Relaxed structures: MgHfCu4

In MgHfCu4, every Hf atom was replaced by Ti or Nb. Each began in the structure of MgHfCu4, and the atoms and the lattice relaxed within its symmetry.

MgHfCu4 (F-43m), relaxed in optPBE-vdW (VASP):
{"group": "F-43m", "cell": {"a": 7.062}, "sites": [["Cu", "16e", 0.1253, 0.1253, 0.6253], ["Hf", "4c", 0.25, 0.25, 0.25], ["Mg", "4a", 0, 0, 0]]}

MgHfCu4 (F-43m), relaxed in LDA (Quantum ESPRESSO):
{"group": "F-43m", "cell": {"a": 6.849}, "sites": [["Cu", "16e", 0.1253, 0.1253, 0.6253], ["Hf", "4c", 0.25, 0.25, 0.25], ["Mg", "4a", 0, 0, 0]]}

MgHfCu4 (F-43m), relaxed in SCAN (VASP):
{"group": "F-43m", "cell": {"a": 6.911}, "sites": [["Cu", "16e", 0.1252, 0.1252, 0.6252], ["Hf", "4c", 0.25, 0.25, 0.25], ["Mg", "4a", 0, 0, 0]]}

MgHfCu4 (F-43m), relaxed in HSE06 (our DFT code):
{"group": "F-43m", "cell": {"a": 7.043}, "sites": [["Cu", "16e", 0.1252, 0.1252, 0.6252], ["Hf", "4c", 0.25, 0.25, 0.25], ["Mg", "4a", 0, 0, 0]]}

MgTiCu4 (F-43m), relaxed in optPBE-vdW (VASP):
{"group": "F-43m", "cell": {"a": 6.973}, "sites": [["Cu", "16e", 0.125, 0.125, 0.625], ["Mg", "4a", 0, 0, 0], ["Ti", "4c", 0.25, 0.25, 0.25]]}

MgTiCu4 (F-43m), relaxed in LDA (Quantum ESPRESSO):
{"group": "F-43m", "cell": {"a": 6.756}, "sites": [["Cu", "16e", 0.125, 0.125, 0.625], ["Mg", "4a", 0, 0, 0], ["Ti", "4c", 0.25, 0.25, 0.25]]}

MgTiCu4 (F-43m), relaxed in SCAN (VASP):
{"group": "F-43m", "cell": {"a": 6.824}, "sites": [["Cu", "16e", 0.125, 0.125, 0.625], ["Mg", "4a", 0, 0, 0], ["Ti", "4c", 0.25, 0.25, 0.25]]}

MgTiCu4 (F-43m), relaxed in HSE06 (our DFT code):
{"group": "F-43m", "cell": {"a": 6.939}, "sites": [["Cu", "16e", 0.1249, 0.1249, 0.6249], ["Mg", "4a", 0, 0, 0], ["Ti", "4c", 0.25, 0.25, 0.25]]}

MgNbCu4 (F-43m), relaxed in optPBE-vdW (VASP):
{"group": "F-43m", "cell": {"a": 6.989}, "sites": [["Cu", "16e", 0.1249, 0.1249, 0.6249], ["Mg", "4a", 0, 0, 0], ["Nb", "4c", 0.25, 0.25, 0.25]]}

MgNbCu4 (F-43m), relaxed in LDA (Quantum ESPRESSO):
{"group": "F-43m", "cell": {"a": 6.782}, "sites": [["Cu", "16e", 0.1249, 0.1249, 0.6249], ["Mg", "4a", 0, 0, 0], ["Nb", "4c", 0.25, 0.25, 0.25]]}

MgNbCu4 (F-43m), relaxed in SCAN (VASP):
{"group": "F-43m", "cell": {"a": 6.858}, "sites": [["Cu", "16e", 0.125, 0.125, 0.625], ["Mg", "4a", 0, 0, 0], ["Nb", "4c", 0.25, 0.25, 0.25]]}

MgNbCu4 (F-43m), relaxed in HSE06 (our DFT code):
{"group": "F-43m", "cell": {"a": 6.95}, "sites": [["Cu", "16e", 0.1247, 0.1247, 0.6247], ["Mg", "4a", 0, 0, 0], ["Nb", "4c", 0.25, 0.25, 0.25]]}

MgTiCu4 (F-43m), held on the lattice of MgHfCu4, relaxed in r2SCAN (our DFT code):
{"group": "F-43m", "cell": {"a": 6.972}, "sites": [["Cu", "16e", 0.1249, 0.1249, 0.6249], ["Mg", "4a", 0, 0, 0], ["Ti", "4c", 0.25, 0.25, 0.25]]}

MgTiCu4 (F-43m), held on the lattice of MgHfCu4, relaxed in PBEsol (our DFT code):
{"group": "F-43m", "cell": {"a": 6.94}, "sites": [["Cu", "16e", 0.1249, 0.1249, 0.6249], ["Mg", "4a", 0, 0, 0], ["Ti", "4c", 0.25, 0.25, 0.25]]}

MgTiCu4 (F-43m), held on the lattice of MgHfCu4, relaxed in optPBE-vdW (VASP):
{"group": "F-43m", "cell": {"a": 7.062}, "sites": [["Cu", "16e", 0.1249, 0.1249, 0.6249], ["Mg", "4a", 0, 0, 0], ["Ti", "4c", 0.25, 0.25, 0.25]]}

MgTiCu4 (F-43m), held on the lattice of MgHfCu4, relaxed in LDA (Quantum ESPRESSO):
{"group": "F-43m", "cell": {"a": 6.848}, "sites": [["Cu", "16e", 0.1249, 0.1249, 0.6249], ["Mg", "4a", 0, 0, 0], ["Ti", "4c", 0.25, 0.25, 0.25]]}

MgTiCu4 (F-43m), held on the lattice of MgHfCu4, relaxed in SCAN (VASP):
{"group": "F-43m", "cell": {"a": 6.911}, "sites": [["Cu", "16e", 0.125, 0.125, 0.625], ["Mg", "4a", 0, 0, 0], ["Ti", "4c", 0.25, 0.25, 0.25]]}

MgTiCu4 (F-43m), held on the lattice of MgHfCu4, relaxed in HSE06 (our DFT code):
{"group": "F-43m", "cell": {"a": 7.043}, "sites": [["Cu", "16e", 0.1248, 0.1248, 0.6248], ["Mg", "4a", 0, 0, 0], ["Ti", "4c", 0.25, 0.25, 0.25]]}
